Relaxed structures from a DFT study of N on C's site next to interstitial H in C (Fd-3m)

They can include metastable forms and reference structures, such as a clean host or a free molecule. Learned potentials proposed many of the starting structures, and made any amorphous part.

A periodic cell (C255HN, charge +1, net moment 1 μB), relaxed in HSE06:
257
Lattice="-7.0913 7.0913 7.0913 7.0913 -7.0913 7.0913 7.0913 7.0913 -7.0913" pbc="T T T"
H 7.554 5.782 -4.855
C 5.32 5.315 -3.563
C 2.656 2.657 -2.657
C 9.748 2.663 -2.662
C 4.434 4.431 -2.664
C 7.974 4.452 -2.666
C 2.66 6.203 -2.661
C 6.224 6.201 -2.666
C 4.435 7.975 -2.662
C 2.661 9.748 -2.662
C 3.544 1.772 -1.771
C 10.635 1.774 -1.774
C 1.773 3.542 -1.771
C 5.319 3.547 -1.776
C 8.866 3.553 -1.778
C 3.548 5.318 -1.777
C 7.095 5.323 -1.77
C 1.774 7.088 -1.775
C 5.325 7.094 -1.778
C 3.547 8.863 -1.774
C 2.656 0.884 -0.883
C 6.204 0.888 -0.888
C 9.748 0.888 -0.889
C 0.885 2.655 -0.882
C 4.432 2.66 -0.888
C 7.976 2.664 -0.891
C 2.661 4.431 -0.888
C 6.206 4.433 -0.888
C 0.888 6.202 -0.888
C 4.437 6.204 -0.891
C 2.661 7.975 -0.889
C 2.655 11.522 -0.884
C 3.54 0.002 0.007
C 7.09 0.002 -0.002
C 1.775 1.768 0.007
C 5.32 1.775 -0.002
C 8.864 1.775 -0.003
C 12.411 1.77 0.001
C 0.001 3.544 0.002
C 3.547 3.547 -0.002
C 7.093 3.547 -0.002
C 1.774 5.318 -0.002
C 5.32 5.32 -0.002
C 0.001 7.087 -0.001
C 3.548 7.092 -0.003
C 1.771 8.86 -0.005
C 3.542 10.638 0.001
C 1.755 12.406 0.002
C 0.858 11.474 0.837
C 2.652 -0.89 0.906
C 6.205 -0.885 0.886
C 0.882 0.879 0.906
C 4.436 0.89 0.888
C 7.977 0.888 0.884
C 11.525 0.882 0.885
C -0.886 2.658 0.887
C 2.663 2.663 0.888
C 6.207 2.661 0.884
C 9.752 2.658 0.886
C 0.887 4.432 0.886
C 4.434 4.434 0.884
C 7.979 4.432 0.887
C -0.884 6.202 0.889
C 2.66 6.205 0.883
C 6.204 6.206 0.887
C 0.886 7.974 0.884
C 4.43 7.979 0.886
C 2.655 9.753 0.885
C -0.222 12.188 1.551
C 3.549 -1.769 1.777
C 7.091 -1.772 1.773
C 5.322 0.002 1.772
C 8.863 0 1.771
C 12.411 -0.017 1.769
C 1.829 0.056 1.81
C 0.004 1.776 1.777
C 3.566 1.793 1.774
C 7.093 1.773 1.77
C 10.639 1.769 1.772
C -1.771 3.544 1.774
C 1.775 3.55 1.772
C 8.866 3.544 1.772
C 5.324 3.552 1.771
C 0 5.318 1.773
C 3.546 5.321 1.77
C 7.092 5.319 1.772
C -1.774 7.087 1.774
C 1.772 7.091 1.771
C 5.317 7.093 1.772
C -0.005 8.857 1.768
C 3.542 8.867 1.772
C 1.755 10.639 1.769
C -0.936 11.474 2.631
C 6.205 -2.66 2.66
C 2.652 -2.639 2.655
C 4.44 -0.882 2.663
C 7.978 -0.888 2.658
C 11.521 -0.891 2.654
C -0.867 0.879 2.655
C 2.701 0.928 2.674
C 6.208 0.887 2.657
C 9.752 0.884 2.657
C -2.655 2.655 2.658
C 0.89 2.667 2.663
C 4.443 2.67 2.658
C 7.979 2.658 2.657
C -0.887 4.432 2.66
C 2.659 4.436 2.657
C 6.207 4.434 2.657
C 9.752 4.429 2.659
C -2.661 6.202 2.661
C 0.885 6.205 2.658
C 4.431 6.207 2.657
C 7.976 6.203 2.659
C -0.889 7.974 2.659
C 2.657 7.979 2.657
C 6.202 7.979 2.659
C 0.881 9.748 2.654
N 1.081 -0.692 2.853
C 3.54 -3.539 3.548
C 7.09 -3.547 3.547
C 5.322 -1.773 3.548
C 8.863 -1.775 3.545
C 7.093 -0.003 3.542
C 10.638 -0.003 3.543
C -1.766 1.768 3.548
C 5.325 1.775 3.543
C 8.865 1.77 3.543
C -3.544 3.542 3.546
C -0.001 3.55 3.548
C 7.093 3.545 3.542
C 3.548 3.553 3.543
C -1.775 5.318 3.547
C 1.769 5.321 3.542
C 5.317 5.32 3.542
C 8.864 5.316 3.545
C -3.548 7.088 3.547
C -0.002 7.091 3.545
C 3.543 7.093 3.543
C 7.089 7.091 3.545
C -1.777 8.86 3.544
C 1.77 8.865 3.543
C -0.003 10.639 3.528
C 1.829 -1.736 3.602
C 3.57 0.012 3.558
C 0.037 0.057 3.602
C 1.785 1.797 3.558
C 6.204 -4.434 4.434
C 4.436 -2.657 4.436
C 7.977 -2.662 4.433
C 6.208 -0.889 4.432
C 4.445 0.893 4.438
C 7.979 0.879 4.425
C -0.885 2.663 4.436
C 2.665 2.672 4.438
C 6.207 2.656 4.424
C -2.661 4.431 4.434
C 0.884 4.436 4.432
C 4.428 4.434 4.424
C 7.977 4.429 4.428
C -4.434 6.203 4.433
C -0.889 6.205 4.433
C 2.652 6.206 4.425
C 6.202 6.205 4.428
C -2.662 7.975 4.434
C 0.884 7.979 4.43
C 4.429 7.98 4.429
C -0.888 9.753 4.428
C 2.701 -0.871 4.474
C 0.901 0.928 4.474
C 5.32 -3.548 5.32
C 3.566 -1.771 5.339
C 7.093 -1.775 5.319
C 1.785 0.012 5.343
C 5.325 -0.003 5.321
C 0.001 1.793 5.339
C 3.548 1.775 5.321
C 7.091 1.76 5.306
C -1.775 3.547 5.32
C 5.312 3.539 5.304
C 8.862 3.541 5.314
C 1.77 3.553 5.321
C -3.55 5.318 5.321
C -0.003 5.321 5.319
C 3.533 5.319 5.306
C 7.086 5.314 5.311
C -1.776 7.092 5.321
C 1.77 7.093 5.316
C 5.314 7.09 5.314
C -0.001 8.867 5.314
C 4.432 -4.433 6.205
C 2.663 -2.657 6.209
C 6.207 -2.661 6.207
C 0.89 -0.882 6.213
C 4.443 -0.887 6.216
C -0.885 0.89 6.209
C 2.665 0.893 6.218
C 6.207 0.879 6.201
C 7.975 2.638 6.183
C -2.661 2.66 6.205
C 0.885 2.67 6.216
C 4.429 2.656 6.202
C -0.889 4.434 6.207
C 2.651 4.434 6.201
C 6.191 4.419 6.181
C -2.664 6.204 6.21
C 0.884 6.207 6.204
C 4.41 6.203 6.183
C 7.973 6.2 6.202
C 6.203 7.973 6.207
C 7.076 3.501 7.047
C 5.274 5.304 7.047
C 3.547 -3.548 7.093
C 1.775 -1.773 7.095
C 5.324 -1.775 7.097
C -0.001 0.002 7.095
C 3.548 -0.003 7.098
C -1.775 1.775 7.093
C 1.77 1.775 7.098
C 5.312 1.759 7.084
C 3.531 3.539 7.084
C -0.002 3.552 7.097
C -1.775 5.32 7.093
C 1.769 5.32 7.09
C 3.541 7.09 7.087
C 7.088 7.074 7.093
C 6.156 6.177 7.929
C 4.434 -2.661 7.98
C 2.659 -0.889 7.981
C 0.884 0.887 7.981
C 4.428 0.879 7.98
C 6.191 2.635 7.964
C -0.889 2.661 7.98
C 2.651 2.656 7.98
C -2.661 4.433 7.979
C 0.884 4.434 7.98
C 4.408 4.419 7.964
C 2.655 6.205 7.975
C 5.274 3.501 8.849
C 3.546 -1.775 8.866
C 1.769 -0.003 8.866
C -0.003 1.773 8.866
C 3.533 1.76 8.864
C -1.775 3.547 8.866
C 1.769 3.545 8.866
C 3.538 5.314 8.859
C 4.41 2.638 9.748
C -2.664 2.664 9.749
C 2.652 0.879 9.752
C 0.884 2.658 9.752
C 2.655 4.429 9.75
C -1.776 1.775 10.637
C 1.77 1.77 10.638
C 3.541 3.541 10.635
C 0.884 0.884 11.525
C 1.77 -0.003 12.411
C -0.001 1.769 12.412

A periodic cell (C255HN), relaxed in HSE06:
257
Lattice="-7.0913 7.0913 7.0913 7.0913 -7.0913 7.0913 7.0913 7.0913 -7.0913" pbc="T T T"
H 7.493 5.721 -4.916
C 5.325 5.31 -3.57
C 3.549 7.087 -3.55
C 3.549 10.632 -3.546
C 2.656 2.656 -2.657
C 9.746 2.666 -2.663
C 4.435 4.431 -2.666
C 7.974 4.46 -2.676
C 2.662 6.202 -2.662
C 6.232 6.201 -2.676
C 4.438 7.974 -2.663
C 2.662 9.747 -2.662
C 3.543 1.77 -1.77
C 7.089 1.777 -1.778
C 10.634 1.776 -1.775
C 1.773 3.541 -1.769
C 5.32 3.547 -1.778
C 8.864 3.558 -1.783
C 3.549 5.317 -1.778
C 7.096 5.324 -1.774
C 1.775 7.088 -1.777
C 5.33 7.092 -1.783
C 3.548 8.862 -1.775
C 2.655 0.882 -0.88
C 6.204 0.889 -0.888
C 9.747 0.889 -0.89
C 0.886 2.652 -0.879
C 4.432 2.66 -0.888
C 7.977 2.667 -0.894
C 11.524 2.657 -0.886
C 2.662 4.431 -0.888
C 6.207 4.434 -0.89
C 0.889 6.202 -0.888
C 4.439 6.204 -0.894
C 2.662 7.975 -0.89
C 4.43 9.751 -0.886
C 2.652 11.523 -0.883
C 3.535 0.001 0.012
C 7.09 0.002 -0.002
C 1.773 1.763 0.012
C 5.32 1.775 -0.002
C 8.864 1.776 -0.005
C 12.411 1.768 0.001
C 0.002 3.542 0.003
C 3.547 3.547 -0.002
C 7.093 3.549 -0.004
C 1.775 5.318 -0.002
C 5.321 5.32 -0.004
C 0.002 7.087 -0.001
C 3.549 7.091 -0.005
C 1.77 8.859 -0.006
C 3.54 10.638 0.001
C 1.749 12.401 0.006
C 0.84 11.464 0.827
C 2.643 -0.89 0.914
C 6.204 -0.884 0.886
C 0.882 0.87 0.914
C 4.435 0.892 0.889
C 7.978 0.889 0.883
C 11.527 0.879 0.886
C -0.884 2.655 0.889
C 2.664 2.663 0.889
C 6.208 2.662 0.884
C 9.753 2.657 0.886
C 0.888 4.432 0.886
C 4.435 4.435 0.884
C 7.979 4.432 0.886
C -0.883 6.202 0.89
C 2.661 6.205 0.883
C 6.205 6.207 0.886
C 0.886 7.974 0.883
C 4.43 7.98 0.886
C 2.652 9.754 0.885
C -0.193 12.217 1.58
C 3.544 -1.768 1.778
C 7.09 -1.771 1.774
C 5.322 0.002 1.773
C 8.864 0 1.77
C 12.416 -0.024 1.764
C 1.825 0.053 1.837
C 0.005 1.772 1.778
C 3.573 1.8 1.777
C 7.094 1.774 1.77
C 10.641 1.767 1.771
C -1.77 3.542 1.775
C 1.775 3.549 1.773
C 8.866 3.544 1.772
C 5.327 3.554 1.771
C 0.001 5.318 1.774
C 3.546 5.321 1.77
C 7.092 5.32 1.772
C -1.774 7.087 1.775
C 1.772 7.092 1.77
C 5.316 7.094 1.772
C -0.006 8.858 1.767
C 3.54 8.868 1.771
C 1.749 10.643 1.764
C -0.946 11.464 2.613
C 6.204 -2.659 2.661
C 2.643 -2.632 2.656
C 4.439 -0.881 2.664
C 7.978 -0.888 2.657
C 11.524 -0.893 2.652
C -0.859 0.87 2.656
C 2.711 0.939 2.67
C 6.209 0.887 2.657
C 9.753 0.883 2.656
C -2.652 2.652 2.659
C 0.891 2.666 2.664
C 4.448 2.675 2.658
C 7.98 2.658 2.656
C -0.887 4.432 2.661
C 2.659 4.436 2.657
C 6.208 4.436 2.656
C 9.752 4.429 2.66
C -2.661 6.202 2.662
C 0.884 6.205 2.657
C 4.43 6.208 2.656
C 7.976 6.203 2.66
C -0.89 7.974 2.659
C 2.656 7.981 2.656
C 6.201 7.98 2.66
C 0.879 9.752 2.652
N 1.154 -0.618 2.927
C 3.535 -3.533 3.546
C 7.09 -3.547 3.548
C 5.322 -1.773 3.548
C 8.864 -1.776 3.545
C 7.094 -0.004 3.541
C -1.761 1.763 3.546
C 5.327 1.777 3.543
C 8.866 1.769 3.542
C 0 3.549 3.548
C 7.093 3.545 3.542
C 3.55 3.555 3.543
C -1.775 5.318 3.548
C 1.768 5.322 3.541
C 5.317 5.321 3.542
C 8.864 5.316 3.546
C -3.55 7.088 3.548
C -0.003 7.092 3.545
C 3.542 7.094 3.542
C 7.088 7.091 3.546
C -1.779 8.859 3.544
C 1.768 8.868 3.541
C 5.313 8.868 3.546
C -0.009 10.643 3.522
C 1.825 -1.708 3.598
C 3.573 0.015 3.561
C 0.064 0.053 3.598
C 1.787 1.801 3.561
C 6.204 -4.434 4.435
C 4.435 -2.656 4.437
C 7.978 -2.663 4.434
C 6.209 -0.889 4.432
C 4.447 0.893 4.439
C 7.979 0.878 4.423
C -0.884 2.663 4.437
C 2.666 2.675 4.439
C 6.207 2.656 4.424
C -2.662 4.431 4.435
C 0.884 4.436 4.432
C 4.428 4.435 4.424
C 7.977 4.429 4.429
C -4.435 6.202 4.435
C -0.89 6.205 4.434
C 2.65 6.207 4.423
C 6.201 6.205 4.429
C -2.663 7.975 4.435
C 0.883 7.981 4.429
C 4.428 7.98 4.429
C -0.888 9.754 4.425
C 2.711 -0.876 4.484
C 0.897 0.939 4.484
C 7.089 -5.324 5.323
C 5.32 -3.548 5.32
C 3.573 -1.769 5.346
C 7.094 -1.776 5.319
C 1.787 0.015 5.346
C 5.327 -0.002 5.323
C 0.004 1.8 5.346
C 3.549 1.776 5.322
C 7.093 1.758 5.303
C -1.775 3.547 5.32
C 5.312 3.54 5.304
C 8.862 3.539 5.314
C 1.77 3.555 5.323
C -3.551 5.317 5.323
C -0.004 5.321 5.319
C 3.53 5.321 5.303
C 7.085 5.313 5.312
C -5.323 7.087 5.322
C -1.778 7.092 5.322
C 1.769 7.094 5.315
C 5.312 7.089 5.314
C 2.664 -2.656 6.208
C 6.208 -2.662 6.208
C 0.891 -0.881 6.212
C 4.447 -0.888 6.221
C -0.884 0.892 6.208
C 2.666 0.893 6.22
C 6.207 0.878 6.201
C 7.972 2.633 6.179
C 0.885 2.675 6.221
C 4.429 2.656 6.202
C -0.89 4.435 6.208
C 2.651 4.435 6.201
C 6.19 4.417 6.181
C -2.667 6.204 6.212
C 0.883 6.208 6.204
C 4.406 6.2 6.179
C 7.97 6.198 6.206
C 6.204 7.971 6.209
C 7.081 3.498 7.043
C 5.27 5.308 7.043
C 3.547 -3.548 7.093
C 1.775 -1.773 7.095
C 5.327 -1.775 7.1
C 0 0.002 7.095
C 3.55 -0.002 7.1
C -1.775 1.775 7.093
C 1.77 1.777 7.1
C 5.312 1.759 7.085
C 3.531 3.54 7.085
C -0.002 3.554 7.1
C -1.777 5.32 7.094
C 1.768 5.321 7.091
C 3.541 7.089 7.085
C 7.082 7.067 7.098
C 6.145 6.159 7.918
C 4.434 -2.662 7.981
C 2.659 -0.889 7.982
C 0.884 0.887 7.982
C 4.428 0.878 7.98
C 6.19 2.635 7.963
C -0.89 2.662 7.981
C 2.651 2.656 7.98
C -2.663 4.435 7.98
C 0.883 4.436 7.982
C 4.408 4.417 7.963
C 2.655 6.205 7.975
C 3.546 -1.776 8.867
C 1.768 -0.004 8.867
C -0.004 1.774 8.867
C 3.53 1.758 8.866
C -1.777 3.549 8.866
C 1.768 3.545 8.866
C 5.27 3.498 8.854
C 3.539 5.313 8.858
C 4.406 2.633 9.745
C -2.667 2.667 9.75
C 2.65 0.878 9.752
C 0.883 2.658 9.753
C 2.655 4.429 9.75
C 1.769 1.769 10.64
C 3.541 3.539 10.635
C 0.883 0.883 11.526

A periodic cell (C255HN, charge +1, net moment 1 μB), relaxed in DD-r2SCAN (17.3% exact exchange):
257
Lattice="-7.0913 7.0913 7.0913 7.0913 -7.0913 7.0913 7.0913 7.0913 -7.0913" pbc="T T T"
C 5.32 7.075 -5.321
H 7.557 5.785 -4.852
C 5.32 5.316 -3.562
C 3.547 7.089 -3.547
C 2.657 2.657 -2.656
C 6.204 2.662 -2.663
C 9.748 2.663 -2.661
C 4.434 4.431 -2.663
C 7.974 4.452 -2.665
C 2.661 6.203 -2.66
C 6.225 6.202 -2.665
C 4.436 7.976 -2.661
C 2.661 9.749 -2.661
C 3.544 1.772 -1.771
C 7.091 1.776 -1.776
C 10.636 1.775 -1.773
C 1.773 3.543 -1.77
C 5.32 3.547 -1.775
C 8.867 3.553 -1.777
C 3.548 5.318 -1.776
C 7.096 5.323 -1.769
C 1.774 7.089 -1.775
C 5.325 7.095 -1.777
C 3.547 8.864 -1.773
C 2.657 0.884 -0.882
C 6.204 0.889 -0.887
C 9.748 0.889 -0.888
C 13.295 0.883 -0.883
C 0.885 2.655 -0.881
C 4.432 2.66 -0.887
C 7.977 2.665 -0.89
C 2.661 4.432 -0.887
C 6.206 4.434 -0.887
C 0.888 6.203 -0.887
C 4.437 6.204 -0.89
C 2.661 7.976 -0.888
C 2.655 11.523 -0.883
C 3.541 0.003 0.008
C 7.091 0.002 -0.001
C 1.776 1.768 0.008
C 5.32 1.775 -0.001
C 8.865 1.776 -0.002
C 12.411 1.77 0.002
C 0.002 3.544 0.003
C 3.547 3.548 -0.001
C 7.093 3.548 -0.001
C 1.775 5.319 -0.001
C 5.32 5.321 -0.001
C 0.002 7.088 0
C 3.548 7.092 -0.002
C 1.771 8.86 -0.004
C 3.542 10.639 0.002
C 1.756 12.407 0.003
C -0.003 14.166 0.003
C 0.858 11.476 0.839
C 2.653 -0.89 0.907
C 6.205 -0.885 0.887
C 9.747 -0.886 0.885
C 0.883 0.88 0.907
C 4.436 0.891 0.889
C 7.978 0.889 0.884
C 11.526 0.883 0.886
C -0.885 2.659 0.888
C 2.663 2.664 0.889
C 6.207 2.662 0.885
C 9.752 2.658 0.886
C 0.888 4.433 0.887
C 4.434 4.435 0.885
C 7.979 4.432 0.888
C -0.884 6.203 0.89
C 2.661 6.205 0.884
C 6.205 6.207 0.888
C 0.886 7.974 0.885
C 4.431 7.98 0.886
C 2.655 9.753 0.886
C -0.221 12.19 1.553
C 3.549 -1.768 1.778
C 7.091 -1.772 1.774
C 5.323 0.003 1.773
C 8.864 0 1.771
C 1.83 0.058 1.809
C 0.004 1.777 1.778
C 3.566 1.794 1.776
C 7.093 1.774 1.771
C 10.64 1.769 1.773
C -1.771 3.544 1.775
C 8.866 3.545 1.773
C 1.775 3.55 1.773
C 5.324 3.552 1.772
C 0.001 5.319 1.774
C 3.546 5.321 1.771
C 7.092 5.32 1.773
C -1.774 7.088 1.775
C 1.773 7.091 1.771
C 5.317 7.094 1.773
C -0.005 8.857 1.769
C 3.542 8.867 1.773
C 1.756 10.639 1.77
C -0.935 11.476 2.632
C 6.205 -2.659 2.661
C 9.747 -2.661 2.66
C 2.653 -2.639 2.656
C 4.44 -0.882 2.664
C 7.978 -0.887 2.659
C 11.521 -0.891 2.655
C -0.867 0.88 2.656
C 2.701 0.929 2.675
C 6.209 0.887 2.658
C 9.752 0.885 2.658
C -2.654 2.655 2.659
C 0.891 2.668 2.664
C 4.443 2.671 2.659
C 7.98 2.659 2.658
C -0.887 4.433 2.661
C 2.659 4.436 2.658
C 6.207 4.435 2.657
C -2.66 6.203 2.662
C 0.885 6.206 2.659
C 4.431 6.207 2.658
C 7.976 6.204 2.66
C -0.889 7.974 2.66
C 2.657 7.98 2.658
C 0.882 9.749 2.655
N 1.079 -0.693 2.853
C 3.541 -3.538 3.549
C 7.091 -3.547 3.548
C 5.323 -1.773 3.549
C 8.864 -1.774 3.546
C 7.094 -0.003 3.543
C -1.766 1.768 3.549
C 5.325 1.776 3.544
C 8.866 1.771 3.544
C -3.543 3.543 3.547
C 7.093 3.545 3.542
C 0 3.55 3.549
C 3.548 3.553 3.544
C -1.774 5.319 3.548
C 1.769 5.322 3.543
C 5.318 5.321 3.542
C 8.864 5.317 3.546
C -3.548 7.089 3.548
C -0.002 7.092 3.546
C 3.543 7.093 3.544
C 7.089 7.092 3.546
C -1.777 8.86 3.545
C 1.77 8.866 3.544
C -0.003 10.639 3.529
C 1.83 -1.737 3.604
C 3.57 0.013 3.559
C 0.036 0.058 3.604
C 1.785 1.798 3.559
C 6.204 -4.433 4.435
C 4.436 -2.657 4.437
C 7.978 -2.661 4.434
C 6.209 -0.888 4.433
C 4.445 0.893 4.439
C 7.979 0.88 4.426
C -0.885 2.664 4.437
C 2.665 2.673 4.439
C 6.207 2.656 4.425
C -2.661 4.432 4.435
C 0.884 4.436 4.433
C 4.428 4.435 4.425
C 7.978 4.43 4.429
C -4.434 6.203 4.434
C -0.889 6.205 4.434
C 2.652 6.207 4.426
C 6.202 6.205 4.429
C -2.662 7.976 4.435
C 0.884 7.98 4.431
C 4.43 7.98 4.43
C 2.701 -0.871 4.475
C 0.901 0.929 4.475
C 7.091 -5.322 5.322
C 5.32 -3.547 5.321
C 3.566 -1.77 5.34
C 7.093 -1.775 5.32
C 1.785 0.013 5.344
C 5.325 -0.002 5.322
C 0.002 1.794 5.34
C 3.548 1.776 5.322
C 7.092 1.761 5.307
C -1.775 3.548 5.321
C 5.312 3.54 5.305
C 8.862 3.542 5.315
C 1.77 3.553 5.322
C -3.55 5.318 5.322
C -0.003 5.321 5.32
C 3.533 5.32 5.307
C 7.086 5.314 5.312
C -5.321 7.089 5.32
C -1.776 7.092 5.322
C 1.77 7.093 5.317
C 5.314 7.09 5.315
C 4.432 -4.433 6.206
C 2.663 -2.657 6.21
C 6.207 -2.661 6.208
C 0.891 -0.882 6.214
C 4.443 -0.887 6.217
C -0.885 0.891 6.21
C 2.665 0.893 6.219
C 6.207 0.879 6.202
C 7.975 2.638 6.184
C -2.661 2.66 6.206
C 0.886 2.671 6.217
C 4.429 2.657 6.203
C -0.888 4.435 6.208
C 2.652 4.435 6.202
C 6.191 4.419 6.181
C -2.664 6.204 6.211
C 0.884 6.207 6.205
C 4.411 6.203 6.184
C 7.973 6.201 6.204
C 7.077 3.502 7.048
C 5.274 5.305 7.048
C 3.547 -3.547 7.094
C 1.775 -1.773 7.096
C 5.324 -1.774 7.098
C 0 0.003 7.096
C 3.548 -0.002 7.099
C -1.775 1.775 7.094
C 1.77 1.776 7.099
C 5.312 1.759 7.086
C 3.532 3.54 7.086
C -0.002 3.552 7.098
C -1.775 5.321 7.094
C 1.769 5.321 7.091
C 3.541 7.09 7.088
C 6.157 6.177 7.93
C 4.434 -2.661 7.981
C 2.659 -0.888 7.982
C 0.884 0.887 7.982
C 4.428 0.879 7.981
C 6.191 2.636 7.965
C -0.888 2.662 7.981
C 2.652 2.656 7.981
C -2.66 4.434 7.98
C 0.884 4.435 7.981
C 4.408 4.419 7.965
C 3.546 -1.775 8.867
C 1.769 -0.003 8.867
C -0.003 1.774 8.867
C 3.533 1.761 8.865
C -1.775 3.548 8.867
C 1.769 3.545 8.866
C 5.274 3.502 8.851
C 3.538 5.314 8.86
C 4.411 2.638 9.749
C 2.661 -2.661 9.751
C -0.889 0.889 9.751
C 2.652 0.88 9.753
C -2.664 2.665 9.75
C 0.884 2.659 9.753
C -1.776 1.776 10.638
C 1.77 1.771 10.639
C 3.541 3.542 10.636
C 0.884 0.885 11.526
